Relaxed structures: amorphous Sb19As9Te65Se7

A learned potential made each cell by melting and quenching, and DFT then relaxed it at 0 K.

A cell of the glass, with its volume free (9 As, 19 Sb, 7 Se and 65 Te atoms), relaxed in r2SCAN+rVV10:
100
Lattice="15.1616 0 0 0 15.1616 0 0 0 15.1616" pbc="T T T"
Se 6.928 1.738 0.113
Te 7.32 7.702 0.085
Te 9.324 5.669 0.176
Sb 1.322 12.964 0.329
Te 3.023 10.275 0.382
Te 9.043 9.824 0.542
Te 14.543 0.214 0.853
Te 8.745 13.426 1.131
Te 2.863 2.699 1.323
Sb 4.628 15.07 1.649
As 4.293 7.089 1.783
As 0.624 8.611 1.768
Sb 8.712 1.094 1.912
Te 13.652 3.123 2.073
Te 12.736 13.725 2.186
Te 6.003 12.402 2.29
Te 11.466 8.913 2.456
Te 1.823 6.446 2.568
Te 5.576 4.98 2.78
Te 14.41 11.772 3.087
Te 2.462 14.092 3.234
Sb 0.86 1.959 3.349
Te 12.383 5.277 3.467
Te 9.941 3.696 3.56
Te 13.963 7.978 3.606
Te 3.585 11.409 3.568
Te 4.91 8.651 3.817
Sb 7.786 9.757 3.831
Se 6.443 0.993 3.93
Te 8.689 7.019 4.067
Te 10.649 10.74 4.597
Te 11.018 1.381 4.689
Te 2.753 3.5 4.814
As 6.382 6.102 5.015
Sb 7.894 14.339 5.28
Sb 4.375 0.606 5.928
Te 14.155 11.875 5.925
Te 7.507 3.796 5.956
Sb 10.959 8.09 6.036
Te 14.558 14.952 6.025
Se 6.59 10.049 6.149
Te 14.261 2.65 6.165
Te 1.158 10.098 6.228
Te 2.98 7.108 6.377
Te 3.283 11.809 6.721
Te 9.398 1.034 6.899
Se 5.957 13.89 6.938
As 1.473 3.242 7.122
Te 10.767 5.153 7.203
Te 9.854 12.465 7.331
Te 5.276 2.918 7.44
Te 0.797 5.803 7.478
Te 13.388 8.431 7.659
Sb 7.988 10.667 8.248
Se 9.568 8.572 8.261
Te 2.745 0.402 8.495
Sb 13.221 14.773 8.53
Sb 4.075 8.578 8.637
Sb 8.28 5.658 8.657
Te 14.284 12.23 9.141
Te 12.647 5.812 9.16
Sb 11.987 10.465 9.233
Te 3.201 12.963 9.341
Te 11.747 3.088 9.736
Se 5.11 6.381 9.721
Te 7.823 14.566 9.733
Se 8.267 3.325 9.933
Te 1.56 8.572 9.899
Te 0.078 0.877 10.087
Sb 5.666 3.201 10.557
Te 10.243 15.104 10.997
As 2.13 5.687 11.178
Te 9.128 6.878 11.234
Te 5.94 0.509 11.466
Te 13.39 9.313 11.523
Te 9.552 11.16 11.522
Te 4.778 10.346 11.661
Te 2.64 3.053 11.935
Te 14.792 5.69 11.949
Sb 5.864 7.302 12.076
Te 13.638 0.594 12.366
Te 12.326 3.098 12.407
As 13.257 11.773 12.49
Sb 2.202 9.536 12.614
Sb 8.985 4.459 12.65
Te 0.621 12.53 12.671
As 10.341 13.227 12.885
Te 6.167 4.548 13.197
Te 3.197 6.807 13.362
As 8.544 1.081 13.514
Sb 10.891 9.075 13.457
As 8.087 13.776 13.777
Sb 1.255 2.022 14.199
Te 3.368 14.36 14.213
Te 14.832 7.966 14.548
Te 14.698 4.358 14.587
Te 5.503 10.888 14.56
Te 12.098 6.763 14.925
Te 12.479 10.956 14.898
Te 10.771 1.321 14.986

A cell of the glass, with its volume free (9 As, 19 Sb, 7 Se and 65 Te atoms), relaxed in r2SCAN+rVV10:
100
Lattice="15.0934 0 0 0 15.0934 0 0 0 15.0934" pbc="T T T"
Te 12.08 2.067 0.491
Te 4.994 3.693 0.486
Sb 12.52 6.462 0.647
Sb 2.939 14.496 0.745
Te 9.766 13.255 0.895
Te 5.658 11.521 1.066
Te 14.116 12.688 1.091
Te 4.243 7.306 1.375
Te 6.414 1.362 1.608
Te 0.462 15.071 1.89
Te 12.251 9.417 2.048
Te 13.975 4.58 2.204
Se 8.087 8.491 2.199
Te 2.102 9.711 2.55
Sb 11.907 13.299 2.747
As 8.268 2.911 2.808
Te 12.384 0.98 3.048
Te 2.467 2.294 3.046
Sb 5.708 9.388 2.979
Te 4.016 13.055 2.989
Te 8.265 14.192 3.001
Se 6.846 4.804 3.1
As 0.715 7.5 3.099
Te 10.577 5.336 3.372
Sb 9.637 10.257 3.422
Te 0.476 11.491 3.956
Sb 13.782 8.866 4.342
Sb 4.502 0.685 4.411
Te 3.877 5.472 4.634
Sb 8.33 6.528 4.736
Te 7.216 11.745 4.682
Te 12.891 5.942 4.867
Te 0.507 2.436 5.024
Te 8.068 1.986 5.492
Te 1.476 6.649 5.52
Te 14.007 14.202 5.744
Sb 10.655 0.697 5.827
Te 9.978 9.004 5.904
Te 5.419 7.938 6.124
Te 12.327 11.948 6.215
Te 4.584 3.31 6.328
Se 2.938 14.73 6.292
Se 12.259 2.717 6.407
Te 1.845 11.089 6.434
Te 9 13.005 6.899
Te 8.516 4.748 7.045
Te 6.486 14.243 7.049
Te 6.95 10.104 7.193
Sb 2.111 1.867 7.293
Te 12.098 7.04 7.441
Te 0.218 9.146 7.492
Te 14.439 0.36 8.227
Te 5.121 11.998 8.288
As 11.407 3.42 8.548
Se 2.723 5.341 8.543
Te 13.222 10.773 8.543
Te 10.445 14.923 8.511
Sb 6.064 6.273 8.591
Te 6.586 1.675 8.82
Se 8.584 6.785 8.766
Te 13.367 5.102 9.027
Sb 3.411 9.079 9.231
Sb 0.662 13.124 9.404
As 1.811 7.022 10.009
As 11.928 1.653 10.278
Se 5.544 8.175 10.409
Sb 3.297 3.685 10.642
Te 8.715 9.862 10.612
Te 6.155 3.866 10.794
Te 2.556 14.805 10.757
As 6.162 15.036 10.751
Te 14.475 2.409 11.063
Te 13.025 8.055 11.123
Te 8.629 14.036 11.115
Te 9.79 2.96 11.245
Te 1.913 10.366 11.27
Te 10.792 11.45 11.516
Te 13.949 13.139 11.561
Sb 10.873 6.283 11.714
As 6.608 10.923 11.791
Sb 3.684 12.549 12.115
Te 3.1 6.077 12.169
As 6.202 1.49 12.674
Sb 14.868 0.29 12.967
Sb 0.074 5.503 12.978
Te 12.436 9.804 13.178
As 7.909 12.553 13.157
Sb 8.882 1.399 13.399
Te 12.402 4.568 13.449
Te 12.1 0.016 13.732
Te 3.253 2.522 13.731
Te 9.766 7.763 13.873
Te 7.607 5.917 13.969
Te 6.359 9.361 13.957
Te 5.893 14.11 14.006
Te 3.612 8.81 14.237
Te 1.928 12.381 14.323
Te 14.885 7.764 14.718
Te 0.906 3.693 15.023
Te 9.109 3.85 15.067

A cell of the glass, with its volume free (9 As, 19 Sb, 7 Se and 65 Te atoms), relaxed in r2SCAN+rVV10:
100
Lattice="15.1183 0 0 0 15.1183 0 0 0 15.1183" pbc="T T T"
Se 3.413 7.237 0.124
Te 14.332 3.415 0.223
Sb 4.305 4.758 0.224
As 8.648 11.262 0.441
As 6.87 12.996 0.365
Te 4.153 0.222 0.537
Te 6.464 1.814 0.658
Te 11.999 1.974 0.839
Te 3.874 10.822 0.985
Te 10.028 7.941 1.064
Te 13.363 14.511 1.195
Sb 5.512 8.3 1.303
Te 15.071 11.881 1.386
As 11.913 6.179 1.467
Se 9.9 15.024 1.798
Te 6.418 5.471 1.913
Te 2.427 3.649 2.187
Sb 0.734 8.864 2.242
Te 9.244 12.175 2.848
Te 15.114 6.025 3.142
Te 13.308 9.549 3.308
Te 1.412 0.276 3.373
Te 10.086 3.865 3.368
Te 5.466 14.155 3.53
Te 4.084 11.625 3.587
As 12.674 7.024 3.701
Te 13.656 2.517 3.773
Te 7.712 10.028 3.848
Te 8.019 0.997 4.016
Te 4.522 3.136 3.961
Te 4.216 7.379 4.11
Te 9.614 7.992 4.075
Sb 0.576 12.904 4.546
Te 2.181 9.152 4.798
Se 13.239 13.632 4.755
Sb 3.641 0.637 5.123
Te 8.214 4.978 5.114
As 12.081 4.058 5.238
As 0.339 2.379 5.716
Te 0.634 6.436 5.903
Te 9.098 14.36 5.886
Te 7.06 2.603 6.15
Sb 6.768 12.459 6.278
Te 11.979 11.789 6.426
Sb 3.66 5.316 6.503
Te 11.366 1.915 6.614
Sb 14.379 10.302 6.574
As 14.268 0.561 7.001
Te 9.187 7.576 7.064
Te 1.391 14.068 7.209
Te 14.472 4.313 7.263
Te 12.981 7.977 7.278
Se 6.15 5.504 7.413
Sb 5.789 8.16 7.547
Te 4.248 11.09 7.456
Te 6.625 14.81 7.919
Te 2.638 3.079 8.238
Te 10.744 9.604 8.21
Te 3.124 7.423 8.374
Te 8.391 11.62 8.47
Se 11.04 14.499 8.92
Te 0.547 10.626 9.193
Te 14.72 1.408 9.503
Sb 11.548 1.929 9.525
Te 4.97 2.691 9.613
Te 11.573 5.277 9.623
As 8.995 4.771 9.685
Te 15.056 13.465 9.699
Te 4.434 14.129 9.729
Se 8.834 2.439 9.929
Sb 5.583 11.332 9.92
Te 6.919 8.56 10.227
Te 14.738 6.957 10.383
Sb 13.351 9.473 10.714
Sb 4.79 5.266 10.805
Sb 9.43 14.336 10.915
Te 3.422 10.139 11.567
Te 10.001 11.623 11.666
Sb 5.774 0.16 11.964
As 5.035 8.168 12.128
Te 2.376 4.599 12.184
Te 8.68 5.737 12.277
Te 13.348 13.591 12.316
Sb 12.567 5.548 12.37
Te 11.469 0.594 12.454
Te 1.483 7.183 12.459
Te 11.007 8.378 12.453
Te 14.288 3.163 12.571
Te 6.462 4.152 12.857
Se 14.539 10.268 12.865
Te 3.335 1.073 13.119
Te 5.835 12.672 13.095
Te 10.333 3.996 13.705
Te 6.867 8.924 13.871
Sb 15.017 15.103 14.12
Te 10.726 12.288 14.265
Sb 12.542 9.49 14.555
Te 1.76 13.039 14.715
Sb 8.432 15.075 14.821
Te 13.99 7.001 15.08

A cell of the glass, with its volume free (9 As, 19 Sb, 7 Se and 65 Te atoms), relaxed in r2SCAN+rVV10:
100
Lattice="15.1306 0 0 0 15.1306 0 0 0 15.1306" pbc="T T T"
Te 13.353 0.04 0.037
Te 0.367 11.739 0.119
As 12.321 4.359 0.349
Te 8.747 1.309 0.397
Te 0.456 6.556 0.487
Te 2.661 0.039 0.735
Te 3.033 9.788 0.834
Sb 5.93 0.547 0.976
Te 4.865 7.687 1.339
Te 8.553 9.839 1.279
Sb 13.048 12.656 1.342
As 4.666 11.774 1.412
Se 10.376 5.165 1.569
Te 3.016 5.421 1.703
Te 6.733 4.562 1.767
Te 0.598 3.427 2.197
Te 10.054 13.379 2.314
As 2.813 13.166 2.459
Sb 9.256 3.077 2.681
Te 12.021 1.864 3.013
Te 5.324 2.417 3.045
Te 11.761 9.47 3.063
Te 6.975 13.874 3.131
Te 6.006 10.703 3.452
Te 14.206 5.332 3.603
As 9.773 11.204 3.771
Te 8.593 7.475 3.891
Te 14.213 13.311 3.894
Te 4.384 14.511 4.139
Te 0.988 1.542 4.183
Te 4.699 8.277 4.152
Te 1.067 9.417 4.25
Te 3.649 5.244 4.589
Sb 11.358 14.787 4.67
As 11.033 7.711 4.897
Te 7.695 5.215 5.13
Sb 13.833 10.78 5.264
Sb 13.737 2.86 5.425
Sb 1 6.706 5.519
Te 8.776 0.817 5.733
Te 10.902 12.022 6.128
Te 11.42 4.492 6.467
Te 2.135 12.837 6.581
Se 12.831 0.718 6.958
Te 13.758 7.821 6.953
Te 2.798 9.067 6.99
Te 10.27 9.317 7.044
Se 5.532 11.93 6.994
Te 2.164 0.341 7.387
Te 0.469 3.984 7.422
As 7.045 6.286 7.431
Sb 6.602 9.568 7.407
Te 4.428 5.318 7.463
Sb 8.543 13.64 7.5
Te 5.658 2.838 7.707
Te 14.762 12.112 7.692
Sb 10.644 1.851 7.937
Sb 13.315 5.26 8.443
Se 9.799 6.904 8.529
Te 7.813 4.221 8.926
Sb 0.398 9.031 8.991
Se 10.312 14.424 9.207
Te 6.176 14.719 9.213
Te 4.587 8.895 9.269
Te 8.426 10.565 9.432
As 5.296 12.148 9.383
As 2.792 12.197 9.594
Se 1.371 6.641 9.669
Te 12.004 11.181 9.658
Te 12.591 2.581 10.103
Te 2.077 14.657 10.1
As 8.377 7.953 10.164
Te 12.914 8.721 10.597
Te 0.52 2.752 10.748
Te 3.207 3.709 10.79
Te 11.334 4.718 11.321
Sb 7.976 14.406 11.411
Te 8.243 2.056 11.49
Te 13.591 12.605 11.567
Te 14.989 6.297 11.743
Te 4.137 1.375 12.111
Se 9.771 7.847 12.126
Te 6.128 5.937 12.163
Te 1.45 9.447 12.151
Te 2.994 11.786 12.265
Te 6.221 9.923 13.004
Te 3.85 7.312 13.066
Sb 13.981 10.269 13.07
Te 5.693 13.976 13.084
Te 9.879 12.204 13.222
Te 0.06 2.373 13.485
Te 10.916 3.155 13.538
Sb 1.95 5.192 13.47
Sb 7.743 7.709 13.831
Sb 0.619 14.491 13.891
Sb 7.607 3.603 14.02
Te 4.862 2.849 14.369
Te 12.889 6.692 14.453
Sb 7.4 11.924 14.641
Te 10.942 10.162 14.862

A cell of the glass, with its volume free (9 As, 19 Sb, 7 Se and 65 Te atoms), relaxed in r2SCAN+rVV10:
100
Lattice="15.1449 0 0 0 15.1449 0 0 0 15.1449" pbc="T T T"
Te 0.016 4.022 0.061
Te 8.502 6.758 0.385
Te 4.455 7.938 0.814
Te 3.379 5.281 0.918
Te 0.292 12.544 0.945
Te 11.634 5.58 1.044
Se 3.902 14.043 1.026
As 3.099 11.815 1.203
Sb 7.888 15.014 1.289
Te 2.472 2.256 1.435
Sb 6.165 4.155 1.407
Te 10.534 14.031 1.711
Te 8.884 2.61 1.882
Te 5.862 11.044 2
Te 9.71 10.253 2.346
Te 0.966 8.241 2.359
Te 14.181 10.245 2.364
Sb 13.908 4.749 2.482
Te 4.982 1.834 2.593
Te 8.079 7.876 2.941
Sb 0.296 15.071 3.449
Te 13.109 2.19 3.535
Te 5.848 5.826 3.977
Te 12.085 8.356 3.954
Te 6.478 12.872 4.001
Se 1.441 4.036 4.194
Te 2.144 12.827 4.225
Se 10.296 14.754 4.221
Te 8.235 1.181 4.345
Se 13.514 13.648 4.521
Sb 9.017 11.546 4.789
Te 9.788 5.425 4.95
Sb 14.948 11.508 5.023
Te 4.28 9.129 5.091
Te 1.546 8.242 5.152
Te 13.748 6.575 5.446
Se 1.321 1.034 5.67
Te 7.182 4.125 5.719
Te 7.561 9.302 5.837
Sb 14.662 3.044 5.917
Sb 3.019 5.053 6.016
Te 11.805 10.37 6.012
Te 11.322 3.654 6.572
Te 4.591 2.711 6.809
Sb 9.954 7.92 6.98
Te 7.228 14.46 7.208
Sb 4.739 10.859 7.292
Te 9.227 1.492 7.402
Te 3.618 13.853 7.434
Te 13.103 0.743 7.578
Sb 0.583 14.419 7.556
Te 10.932 12.912 7.764
Te 1.172 4.608 8.075
Te 12.787 7.086 8.077
As 8.38 12.324 8.249
Te 1.134 8.415 8.289
Te 2.134 10.984 8.425
Te 8.288 6.003 8.485
As 4.676 6.487 8.624
Sb 11.203 4.833 9.271
Te 5.663 8.825 9.364
As 3.937 2.887 9.462
Te 9.807 9.562 9.525
Te 1.308 0.871 9.759
Te 9.936 2.019 10.116
Te 2.489 6.694 10.153
Sb 3.651 14.324 10.23
Se 5.368 1.142 10.332
Te 13.68 10.956 10.298
As 11.869 12.876 10.253
Sb 12.708 1.23 10.373
Te 13.71 3.843 10.397
Te 5.611 4.814 10.454
As 8.327 13.443 10.468
Sb 8.245 7.604 10.827
Sb 12.391 8.477 11.029
Te 6.173 12.059 11.046
As 9.97 11.893 11.522
Te 3.6 8.778 11.741
Te 14.75 7.057 12.112
Te 10.335 6.122 12.222
Te 14.987 13.58 12.295
Te 2.101 3.48 12.425
As 4.051 5.004 13.338
Te 8.205 0.398 13.588
Te 11.09 8.785 13.554
Te 10.768 13.564 13.561
Se 11.652 2.243 13.657
Te 5.742 3.034 13.722
Te 9.19 3.027 13.726
Sb 12.79 4.67 13.693
Te 3.393 11.301 13.743
Sb 5.218 13.448 13.672
Te 1.631 8.042 13.76
As 14.837 11.426 13.783
Sb 2.751 1.12 13.952
Te 6.339 7.772 13.991
Te 15.098 0.541 14.087
Te 12.228 11.306 14.513
Te 7.36 12.094 15.034

A cell of the glass, with its volume free (9 As, 19 Sb, 7 Se and 65 Te atoms), relaxed in r2SCAN+rVV10:
100
Lattice="15.1102 0 0 0 15.1102 0 0 0 15.1102" pbc="T T T"
Te 4.07 11.207 0.226
Te 11.328 2.777 0.302
Se 7.825 12.552 0.373
As 11.818 11.154 0.663
As 12.285 14.619 0.935
Te 7.251 4.339 0.964
Te 8.554 8.946 0.985
Te 1.644 12.354 0.959
Te 2.348 8.289 1.625
Sb 8.943 1.817 1.679
Te 2.869 4.466 1.731
Te 10.535 6.649 1.89
Sb 0.466 6.215 2.08
Sb 0.317 10.176 2.213
Te 13.408 12.633 2.282
Se 10.333 14.633 2.37
Te 15 1.28 2.479
Sb 2.704 1.664 2.546
Te 6.391 8.183 2.582
Te 6.076 0.687 2.808
Te 12.32 4.485 2.856
Sb 7.939 12.949 2.908
Sb 8.058 5.644 3.404
Te 5.269 11.623 3.393
Te 9.552 10.663 3.613
Te 13.369 8.351 3.715
As 3.765 6.563 3.96
Te 9.737 3.136 4.167
Te 4.421 14.112 4.374
Se 1.247 10.766 4.696
Te 5.419 4.555 4.78
Te 1.296 6.058 4.795
Sb 7.235 9.572 5.121
Te 12.71 6.033 5.236
Te 7.507 1.828 5.477
Te 12.622 14.142 5.635
Te 13.112 1.775 5.736
Te 0.856 13.864 5.858
Te 4.417 8.231 5.983
Te 1.975 2.609 6.11
Sb 14.726 9.35 6.08
Te 8.668 7.282 6.182
Te 9.892 14.606 6.278
Te 12.228 10.831 6.471
Sb 6.725 13.162 6.609
Te 4.444 1.532 6.93
Sb 6.131 6.212 7.104
Se 4.597 11.696 7.271
Te 10.494 4.435 7.437
As 0.855 0.725 7.58
Te 8.352 11.023 7.818
Te 8.083 3.233 7.938
As 12.158 2.43 8.134
Te 14.581 4.385 8.121
Te 1.271 6.529 8.177
Te 0.649 12.332 8.174
Se 6.649 14.738 8.613
Sb 3.167 14.751 8.683
Sb 13.5 14.018 8.844
Te 10.477 0.517 8.888
Te 3.384 4.882 8.948
Te 12.496 7.19 9.081
Te 11.872 11.648 9.158
Sb 6.03 11.202 9.399
Te 2.709 9.38 9.472
Te 5.34 8.437 9.762
Te 9.967 7.889 10.037
Sb 5.571 2.287 10.107
Te 14.03 9.395 10.11
Te 14.888 3.555 10.897
Sb 12.228 4.469 10.921
Te 3.079 1.4 10.96
Sb 1.1 7.688 11.099
As 3.636 5.998 11.392
Te 14.34 14.677 11.441
Te 6.048 4.704 11.566
Te 11.419 1.757 11.749
Te 7.382 0.665 11.934
Te 9.042 3.276 11.893
Te 15.027 11.885 12.032
Te 2.605 12.919 11.996
Te 10.749 13.009 12.193
Te 5.776 13.333 12.328
Te 10.706 8.632 12.623
Te 9.003 10.899 12.615
As 3.582 10.595 12.769
Se 2.318 4.642 12.901
Te 12.511 5.976 13.282
Te 1.252 9.501 13.398
Te 7.433 7.701 13.625
Te 14.505 3.13 14.157
As 12.512 12.908 14.182
Te 4.779 7.235 14.307
Se 6.947 1.264 14.374
Sb 4.494 4.342 14.358
Sb 9.815 5.058 14.516
As 0.084 0.77 14.985
Te 2.82 0.847 14.951
Te 13.325 9.156 15.091
Sb 5.681 14.036 15.105
